Relaxed structures from a DFT study of these cases:
- a 2-atom Ag cluster on bare θ-TaN(0001), ending in Ta
- a single Ag adatom on bare θ-TaN(0001), ending in Ta
- a 3-atom Ag cluster on bare θ-TaN(0001), ending in Ta
- a 4-atom Ag cluster on bare θ-TaN(0001), ending in Ta
- a 5-atom Ag cluster on bare θ-TaN(0001), ending in Ta
- a 6-atom Ag cluster on bare θ-TaN(0001), ending in Ta

They can include metastable forms and reference structures, such as a clean host or a free molecule. Learned potentials proposed many of the starting structures, and made any amorphous part.

A slab (Ag6N36Ta48), relaxed in PBEsol with the first 36 atoms held:
90
Lattice="10.1499 0 0 -5.0749 8.79 0 0 0 27.1" pbc="T T F"
Ta 0 0 2
Ta 5.075 0 2
Ta 2.537 1.465 2
Ta 7.612 1.465 2
Ta 0 2.93 2
Ta 5.075 2.93 2
Ta -2.538 4.395 2
Ta 2.537 4.395 2
Ta 0 5.86 2
Ta 5.075 5.86 2
Ta -2.538 7.325 2
Ta 2.537 7.325 2
N 3.383 0 3.44
N 8.458 0 3.44
N 0.846 1.465 3.44
N 5.921 1.465 3.44
N -1.692 2.93 3.44
N 3.383 2.93 3.44
N 0.846 4.395 3.44
N 5.921 4.395 3.44
N -1.692 5.86 3.44
N 3.383 5.86 3.44
N -4.229 7.325 3.44
N 0.846 7.325 3.44
Ta 0 0 4.88
Ta 5.075 0 4.88
Ta 2.537 1.465 4.88
Ta 7.612 1.465 4.88
Ta 0 2.93 4.88
Ta 5.075 2.93 4.88
Ta -2.538 4.395 4.88
Ta 2.537 4.395 4.88
Ta 0 5.86 4.88
Ta 5.075 5.86 4.88
Ta -2.538 7.325 4.88
Ta 2.537 7.325 4.88
N 3.383 0 6.316
N 8.457 0 6.319
N 0.845 1.464 6.319
N 5.92 1.467 6.317
N -1.691 2.931 6.317
N 3.382 2.93 6.32
N 0.848 4.394 6.32
N 5.92 4.397 6.32
N -1.691 5.86 6.317
N 3.384 5.859 6.321
N 0.847 7.326 6.317
N 5.919 7.323 6.32
Ta 5.075 0.002 7.751
Ta 2.536 1.464 7.755
Ta 7.611 1.467 7.753
Ta 0.002 2.929 7.757
Ta 5.073 2.934 7.757
Ta -2.536 4.397 7.755
Ta 2.537 4.392 7.762
Ta 0.004 5.86 7.753
Ta 5.075 5.86 7.764
Ta -2.537 7.324 7.752
Ta 2.538 7.326 7.758
Ta 5.071 8.786 7.757
N 8.445 0.006 9.178
N 0.84 1.456 9.165
N 5.913 1.468 9.16
N -1.687 2.935 9.16
N 3.378 2.917 9.178
N 0.844 4.391 9.176
N 5.93 4.399 9.178
N -1.679 5.865 9.16
N 3.379 5.859 9.175
N -4.225 7.322 9.175
N 0.844 7.335 9.162
N -1.687 8.788 9.158
Ta 0.012 0.024 10.621
Ta 5.068 0.008 10.622
Ta 2.522 1.416 10.623
Ta 7.59 1.509 10.612
Ta -0.026 2.903 10.635
Ta 5.096 2.901 10.616
Ta -2.491 4.393 10.625
Ta 2.53 4.392 10.638
Ta -0.012 5.888 10.614
Ta -2.5 7.334 10.613
Ta 2.5 7.323 10.628
Ta 5.083 5.858 10.656
Ag 3.386 2.962 12.836
Ag 0.875 4.423 12.818
Ag 5.91 4.399 12.846
Ag 5.903 7.302 12.845
Ag 3.391 8.758 12.805
Ag 3.393 5.854 12.938

A slab (Ag6N36Ta48), relaxed in PBEsol with the first 36 atoms held:
90
Lattice="10.1499 0 0 -5.0749 8.79 0 0 0 27.1" pbc="T T F"
Ta 0 0 2
Ta 5.075 0 2
Ta 2.537 1.465 2
Ta 7.612 1.465 2
Ta 0 2.93 2
Ta 5.075 2.93 2
Ta -2.538 4.395 2
Ta 2.537 4.395 2
Ta 0 5.86 2
Ta 5.075 5.86 2
Ta -2.538 7.325 2
Ta 2.537 7.325 2
N 3.383 0 3.44
N 8.458 0 3.44
N 0.846 1.465 3.44
N 5.921 1.465 3.44
N -1.692 2.93 3.44
N 3.383 2.93 3.44
N 0.846 4.395 3.44
N 5.921 4.395 3.44
N -1.692 5.86 3.44
N 3.383 5.86 3.44
N -4.229 7.325 3.44
N 0.846 7.325 3.44
Ta 0 0 4.88
Ta 5.075 0 4.88
Ta 2.537 1.465 4.88
Ta 7.612 1.465 4.88
Ta 0 2.93 4.88
Ta 5.075 2.93 4.88
Ta -2.538 4.395 4.88
Ta 2.537 4.395 4.88
Ta 0 5.86 4.88
Ta 5.075 5.86 4.88
Ta -2.538 7.325 4.88
Ta 2.537 7.325 4.88
N 8.457 0.002 6.318
N 0.846 1.466 6.317
N 5.92 1.464 6.319
N -1.693 2.931 6.32
N 3.384 2.929 6.317
N 0.846 4.395 6.316
N 5.922 4.395 6.319
N -1.693 5.859 6.319
N 3.384 5.861 6.317
N -4.229 7.326 6.319
N 0.846 7.325 6.317
N -1.693 8.789 6.318
Ta -0.001 0.003 7.756
Ta 2.538 1.464 7.756
Ta 7.61 1.467 7.758
Ta 0.001 2.931 7.754
Ta 5.075 2.928 7.756
Ta 2.54 4.395 7.751
Ta 7.611 4.395 7.764
Ta 0.001 5.859 7.754
Ta 5.075 5.862 7.756
Ta -2.54 7.323 7.758
Ta 2.538 7.327 7.756
Ta -0.001 8.787 7.756
N 8.453 0.002 9.166
N 0.854 1.473 9.165
N 5.913 1.452 9.176
N -1.687 2.935 9.175
N 3.376 2.928 9.164
N 0.86 4.395 9.157
N 5.914 4.395 9.179
N -1.687 5.856 9.175
N 3.376 5.863 9.164
N -4.237 7.339 9.176
N 0.854 7.317 9.165
N -1.696 8.788 9.166
Ta -0.014 0.037 10.622
Ta 7.629 1.446 10.62
Ta 2.536 1.461 10.631
Ta 0.033 2.937 10.616
Ta 5.04 2.923 10.609
Ta 2.541 4.395 10.618
Ta 0.033 5.853 10.615
Ta 5.04 5.868 10.609
Ta -2.521 7.344 10.62
Ta 2.535 7.329 10.631
Ta -0.014 8.754 10.621
Ta -2.524 4.395 10.653
Ag 5.938 1.508 12.813
Ag 5.94 7.282 12.814
Ag -1.685 2.94 12.876
Ag 5.887 4.395 12.87
Ag -1.682 5.851 12.875
Ag 7.525 4.398 15.004

A slab (Ag6N36Ta48), relaxed in PBEsol with the first 36 atoms held:
90
Lattice="10.1499 0 0 -5.0749 8.79 0 0 0 27.1" pbc="T T F"
Ta 0 0 2
Ta 5.075 0 2
Ta 2.537 1.465 2
Ta 7.612 1.465 2
Ta 0 2.93 2
Ta 5.075 2.93 2
Ta -2.538 4.395 2
Ta 2.537 4.395 2
Ta 0 5.86 2
Ta 5.075 5.86 2
Ta -2.538 7.325 2
Ta 2.537 7.325 2
N 3.383 0 3.44
N 8.458 0 3.44
N 0.846 1.465 3.44
N 5.921 1.465 3.44
N -1.692 2.93 3.44
N 3.383 2.93 3.44
N 0.846 4.395 3.44
N 5.921 4.395 3.44
N -1.692 5.86 3.44
N 3.383 5.86 3.44
N -4.229 7.325 3.44
N 0.846 7.325 3.44
Ta 0 0 4.88
Ta 5.075 0 4.88
Ta 2.537 1.465 4.88
Ta 7.612 1.465 4.88
Ta 0 2.93 4.88
Ta 5.075 2.93 4.88
Ta -2.538 4.395 4.88
Ta 2.537 4.395 4.88
Ta 0 5.86 4.88
Ta 5.075 5.86 4.88
Ta -2.538 7.325 4.88
Ta 2.537 7.325 4.88
N 3.382 -0.001 6.317
N 8.457 0 6.318
N 0.845 1.464 6.318
N 5.921 1.467 6.317
N -1.691 2.93 6.317
N 3.383 2.931 6.319
N 0.848 4.395 6.319
N 5.921 4.396 6.32
N -1.692 5.861 6.317
N 3.383 5.859 6.32
N 0.846 7.326 6.317
N 5.919 7.323 6.319
Ta 5.074 0.002 7.752
Ta 2.535 1.464 7.753
Ta 7.612 1.467 7.756
Ta 0.003 2.929 7.754
Ta 5.076 2.933 7.758
Ta -2.535 4.396 7.756
Ta 2.539 4.395 7.762
Ta 0.001 5.862 7.754
Ta 5.074 5.857 7.761
Ta -2.539 7.325 7.756
Ta 2.536 7.326 7.756
Ta 5.072 8.787 7.757
N 8.446 0.006 9.166
N 0.838 1.451 9.173
N 5.923 1.461 9.165
N -1.687 2.926 9.162
N 3.387 2.922 9.177
N 0.847 4.401 9.174
N 5.937 4.397 9.179
N -1.688 5.869 9.162
N 3.379 5.867 9.176
N -4.227 7.32 9.169
N 0.84 7.34 9.16
N -1.692 8.782 9.162
Ta 5.067 0.006 10.621
Ta 2.546 1.429 10.6
Ta 7.609 1.468 10.632
Ta -0.026 2.928 10.608
Ta 5.091 2.904 10.617
Ta -2.493 4.399 10.62
Ta 2.536 4.407 10.641
Ta -0.009 5.887 10.613
Ta 5.087 5.89 10.634
Ta -2.539 7.316 10.634
Ta 2.519 7.359 10.621
Ta 5.053 8.765 10.624
Ag 0.886 1.518 12.845
Ag 0.821 4.419 12.847
Ag 5.901 4.389 12.809
Ag 3.413 2.913 12.87
Ag 3.364 5.823 12.872
Ag 1.77 3.086 14.994

A slab (Ag6N36Ta48, net moment 4 μB), relaxed in r2SCAN+rVV10 with the first 36 atoms held:
90
Lattice="10.1499 0 0 -5.0749 8.79 0 0 0 27.1" pbc="T T F"
Ta 0 0 2
Ta 5.075 0 2
Ta 2.537 1.465 2
Ta 7.612 1.465 2
Ta 0 2.93 2
Ta 5.075 2.93 2
Ta -2.538 4.395 2
Ta 2.537 4.395 2
Ta 0 5.86 2
Ta 5.075 5.86 2
Ta -2.538 7.325 2
Ta 2.537 7.325 2
N 3.383 0 3.44
N 8.458 0 3.44
N 0.846 1.465 3.44
N 5.921 1.465 3.44
N -1.692 2.93 3.44
N 3.383 2.93 3.44
N 0.846 4.395 3.44
N 5.921 4.395 3.44
N -1.692 5.86 3.44
N 3.383 5.86 3.44
N -4.229 7.325 3.44
N 0.846 7.325 3.44
Ta 0 0 4.88
Ta 5.075 0 4.88
Ta 2.537 1.465 4.88
Ta 7.612 1.465 4.88
Ta 0 2.93 4.88
Ta 5.075 2.93 4.88
Ta -2.538 4.395 4.88
Ta 2.537 4.395 4.88
Ta 0 5.86 4.88
Ta 5.075 5.86 4.88
Ta -2.538 7.325 4.88
Ta 2.537 7.325 4.88
N 3.385 0 6.327
N 8.459 0 6.325
N 0.847 1.466 6.324
N 5.919 1.463 6.327
N -1.691 2.928 6.324
N 3.382 2.931 6.325
N 0.844 4.395 6.324
N 5.919 4.395 6.324
N -1.692 5.859 6.325
N 3.384 5.862 6.324
N -4.228 7.324 6.324
N 0.844 7.327 6.327
Ta 0.003 0 7.764
Ta 5.075 0 7.779
Ta 2.54 1.468 7.768
Ta 7.614 1.461 7.768
Ta 0 2.93 7.767
Ta 5.07 2.929 7.768
Ta 2.535 4.398 7.764
Ta 7.61 4.392 7.764
Ta -0.005 5.861 7.768
Ta 5.075 5.86 7.767
Ta -2.535 7.322 7.768
Ta 2.539 7.329 7.768
N 3.383 0 9.193
N 8.475 0 9.194
N 0.849 1.473 9.18
N 5.921 1.465 9.193
N -1.687 2.923 9.18
N 3.374 2.945 9.194
N 0.837 4.394 9.18
N 5.912 4.396 9.18
N -1.7 5.845 9.194
N 3.388 5.867 9.18
N -4.226 7.317 9.18
N 0.846 7.325 9.193
Ta 0.057 0 10.637
Ta 2.503 1.464 10.645
Ta 7.628 1.496 10.645
Ta 5.093 2.959 10.645
Ta 7.584 4.346 10.637
Ta 2.509 4.444 10.637
Ta 0.018 5.831 10.645
Ta -2.572 7.326 10.645
Ta 2.553 7.294 10.645
Ta 5.075 0 10.706
Ta 0 2.93 10.671
Ta 5.075 5.86 10.671
Ag 8.442 0 12.848
Ag 3.391 2.916 12.848
Ag -1.684 5.873 12.849
Ag 3.379 0 12.944
Ag 5.922 1.468 12.945
Ag 0.847 7.322 12.944

A slab (Ag6N36Ta48), relaxed in RPBE with the first 36 atoms held:
90
Lattice="10.1499 0 0 -5.0749 8.79 0 0 0 27.1" pbc="T T F"
Ta 0 0 2
Ta 5.075 0 2
Ta 2.537 1.465 2
Ta 7.612 1.465 2
Ta 0 2.93 2
Ta 5.075 2.93 2
Ta -2.538 4.395 2
Ta 2.537 4.395 2
Ta 0 5.86 2
Ta 5.075 5.86 2
Ta -2.538 7.325 2
Ta 2.537 7.325 2
N 3.383 0 3.44
N 8.458 0 3.44
N 0.846 1.465 3.44
N 5.921 1.465 3.44
N -1.692 2.93 3.44
N 3.383 2.93 3.44
N 0.846 4.395 3.44
N 5.921 4.395 3.44
N -1.692 5.86 3.44
N 3.383 5.86 3.44
N -4.229 7.325 3.44
N 0.846 7.325 3.44
Ta 0 0 4.88
Ta 5.075 0 4.88
Ta 2.537 1.465 4.88
Ta 7.612 1.465 4.88
Ta 0 2.93 4.88
Ta 5.075 2.93 4.88
Ta -2.538 4.395 4.88
Ta 2.537 4.395 4.88
Ta 0 5.86 4.88
Ta 5.075 5.86 4.88
Ta -2.538 7.325 4.88
Ta 2.537 7.325 4.88
N 8.459 0 6.347
N 0.847 1.466 6.347
N 3.383 2.931 6.347
N 8.458 2.928 6.347
N 0.844 4.396 6.347
N 5.919 4.394 6.347
N -1.692 5.859 6.347
N 3.383 5.862 6.347
N -4.228 7.324 6.347
N 3.386 0 6.351
N 5.919 1.463 6.351
N 0.844 7.327 6.351
Ta 0.004 0 7.806
Ta 5.075 0 7.826
Ta 2.54 1.468 7.812
Ta 7.613 1.461 7.812
Ta 0 2.93 7.811
Ta 5.071 2.929 7.812
Ta 2.535 4.399 7.806
Ta 7.61 4.391 7.806
Ta -0.004 5.861 7.812
Ta 5.075 5.86 7.811
Ta -2.534 7.322 7.812
Ta 2.538 7.329 7.812
N 0.852 1.473 9.247
N 8.462 2.92 9.247
N 0.835 4.397 9.247
N 5.91 4.393 9.248
N 3.387 5.87 9.247
N -4.223 7.317 9.247
N 3.385 0 9.265
N 8.475 0 9.256
N 5.919 1.463 9.265
N 3.374 2.945 9.256
N -1.701 5.845 9.257
N 0.845 7.327 9.265
Ta 0.053 0 10.713
Ta 2.513 1.47 10.736
Ta 7.629 1.484 10.736
Ta 5.082 2.954 10.736
Ta 7.585 4.349 10.714
Ta 2.511 4.441 10.714
Ta 0.008 5.836 10.736
Ta -2.562 7.32 10.736
Ta 2.554 7.306 10.736
Ta 5.075 0 10.812
Ta 0 2.93 10.751
Ta 5.075 5.86 10.751
Ag 8.516 0 13.029
Ag 3.356 2.979 13.029
Ag -1.719 5.812 13.03
Ag 3.319 0.001 13.12
Ag 5.953 1.52 13.119
Ag 0.878 7.271 13.12

A slab (Ag6N36Ta48, net moment 4 μB), relaxed in r2SCAN+rVV10 with the first 36 atoms held:
90
Lattice="10.1499 0 0 -5.0749 8.79 0 0 0 27.1" pbc="T T F"
Ta 0 0 2
Ta 5.075 0 2
Ta 2.537 1.465 2
Ta 7.612 1.465 2
Ta 0 2.93 2
Ta 5.075 2.93 2
Ta -2.538 4.395 2
Ta 2.537 4.395 2
Ta 0 5.86 2
Ta 5.075 5.86 2
Ta -2.538 7.325 2
Ta 2.537 7.325 2
N 3.383 0 3.44
N 8.458 0 3.44
N 0.846 1.465 3.44
N 5.921 1.465 3.44
N -1.692 2.93 3.44
N 3.383 2.93 3.44
N 0.846 4.395 3.44
N 5.921 4.395 3.44
N -1.692 5.86 3.44
N 3.383 5.86 3.44
N -4.229 7.325 3.44
N 0.846 7.325 3.44
Ta 0 0 4.88
Ta 5.075 0 4.88
Ta 2.537 1.465 4.88
Ta 7.612 1.465 4.88
Ta 0 2.93 4.88
Ta 5.075 2.93 4.88
Ta -2.538 4.395 4.88
Ta 2.537 4.395 4.88
Ta 0 5.86 4.88
Ta 5.075 5.86 4.88
Ta -2.538 7.325 4.88
Ta 2.537 7.325 4.88
N 8.457 0.001 6.323
N 0.846 1.465 6.322
N 5.92 1.464 6.324
N -1.693 2.931 6.324
N 3.384 2.929 6.322
N 0.846 4.395 6.321
N 5.922 4.395 6.325
N -1.693 5.859 6.324
N 3.384 5.861 6.322
N -4.23 7.326 6.324
N 0.846 7.325 6.322
N -1.693 8.789 6.323
Ta -0.001 0.002 7.767
Ta 2.538 1.464 7.767
Ta 7.61 1.467 7.769
Ta 0.001 2.931 7.765
Ta 5.075 2.928 7.768
Ta 2.54 4.395 7.763
Ta 7.611 4.395 7.776
Ta 0.001 5.859 7.765
Ta 5.075 5.862 7.768
Ta -2.54 7.323 7.769
Ta 2.538 7.326 7.767
Ta -0.001 8.788 7.767
N 8.454 0.002 9.182
N 0.853 1.473 9.181
N 5.913 1.452 9.194
N -1.687 2.934 9.193
N 3.377 2.927 9.181
N 0.86 4.395 9.175
N 5.913 4.395 9.196
N -1.687 5.856 9.193
N 3.377 5.863 9.181
N -4.237 7.337 9.194
N 0.853 7.317 9.181
N -1.696 8.787 9.182
Ta -0.017 0.039 10.648
Ta 7.629 1.446 10.646
Ta 0.032 2.936 10.64
Ta 5.04 2.925 10.635
Ta 2.543 4.395 10.649
Ta 0.033 5.854 10.64
Ta 5.041 5.865 10.635
Ta -2.521 7.344 10.646
Ta -0.017 8.751 10.648
Ta 2.536 1.46 10.662
Ta -2.526 4.395 10.678
Ta 2.536 7.33 10.662
Ag 5.93 1.491 12.866
Ag -1.673 2.934 12.929
Ag 5.883 4.395 12.924
Ag -1.672 5.856 12.928
Ag 5.931 7.298 12.867
Ag 7.527 4.396 15.072

A slab (Ag6N36Ta48), relaxed in RPBE with the first 36 atoms held:
90
Lattice="10.1499 0 0 -5.0749 8.79 0 0 0 27.1" pbc="T T F"
Ta 0 0 2
Ta 5.075 0 2
Ta 2.537 1.465 2
Ta 7.612 1.465 2
Ta 0 2.93 2
Ta 5.075 2.93 2
Ta -2.538 4.395 2
Ta 2.537 4.395 2
Ta 0 5.86 2
Ta 5.075 5.86 2
Ta -2.538 7.325 2
Ta 2.537 7.325 2
N 3.383 0 3.44
N 8.458 0 3.44
N 0.846 1.465 3.44
N 5.921 1.465 3.44
N -1.692 2.93 3.44
N 3.383 2.93 3.44
N 0.846 4.395 3.44
N 5.921 4.395 3.44
N -1.692 5.86 3.44
N 3.383 5.86 3.44
N -4.229 7.325 3.44
N 0.846 7.325 3.44
Ta 0 0 4.88
Ta 5.075 0 4.88
Ta 2.537 1.465 4.88
Ta 7.612 1.465 4.88
Ta 0 2.93 4.88
Ta 5.075 2.93 4.88
Ta -2.538 4.395 4.88
Ta 2.537 4.395 4.88
Ta 0 5.86 4.88
Ta 5.075 5.86 4.88
Ta -2.538 7.325 4.88
Ta 2.537 7.325 4.88
N 8.457 0.001 6.346
N 0.846 1.465 6.345
N 5.92 1.465 6.347
N 3.385 2.929 6.345
N 8.456 2.931 6.348
N 0.846 4.395 6.344
N 5.922 4.395 6.349
N -1.694 5.859 6.348
N 3.384 5.861 6.345
N -4.229 7.325 6.347
N 0.846 7.325 6.345
N -1.693 8.789 6.346
Ta -0.001 0.002 7.81
Ta 2.538 1.464 7.81
Ta 7.61 1.467 7.814
Ta 0 2.931 7.808
Ta 5.076 2.928 7.814
Ta 2.54 4.395 7.806
Ta 7.611 4.395 7.822
Ta 0 5.859 7.808
Ta 5.076 5.862 7.814
Ta -2.54 7.323 7.814
Ta 2.538 7.326 7.81
Ta -0.001 8.788 7.81
N 8.453 0.003 9.25
N 0.853 1.473 9.246
N 3.379 2.928 9.25
N 0.859 4.395 9.239
N 3.379 5.862 9.25
N 0.853 7.317 9.246
N -1.697 8.787 9.25
N 5.914 1.455 9.259
N -1.689 2.935 9.261
N 5.915 4.395 9.268
N -1.689 5.855 9.261
N -4.236 7.335 9.259
Ta -0.016 0.037 10.726
Ta 7.622 1.449 10.74
Ta 2.536 1.462 10.742
Ta 0.031 2.938 10.722
Ta 5.048 2.922 10.731
Ta 2.541 4.395 10.729
Ta 0.031 5.852 10.722
Ta 5.048 5.868 10.731
Ta -2.527 7.341 10.74
Ta 2.536 7.328 10.742
Ta -0.016 8.753 10.726
Ta -2.525 4.395 10.777
Ag 5.894 1.414 13.04
Ag -4.256 7.376 13.04
Ag -1.625 2.902 13.106
Ag 5.873 4.395 13.11
Ag -1.625 5.887 13.106
Ag 7.568 4.395 15.356
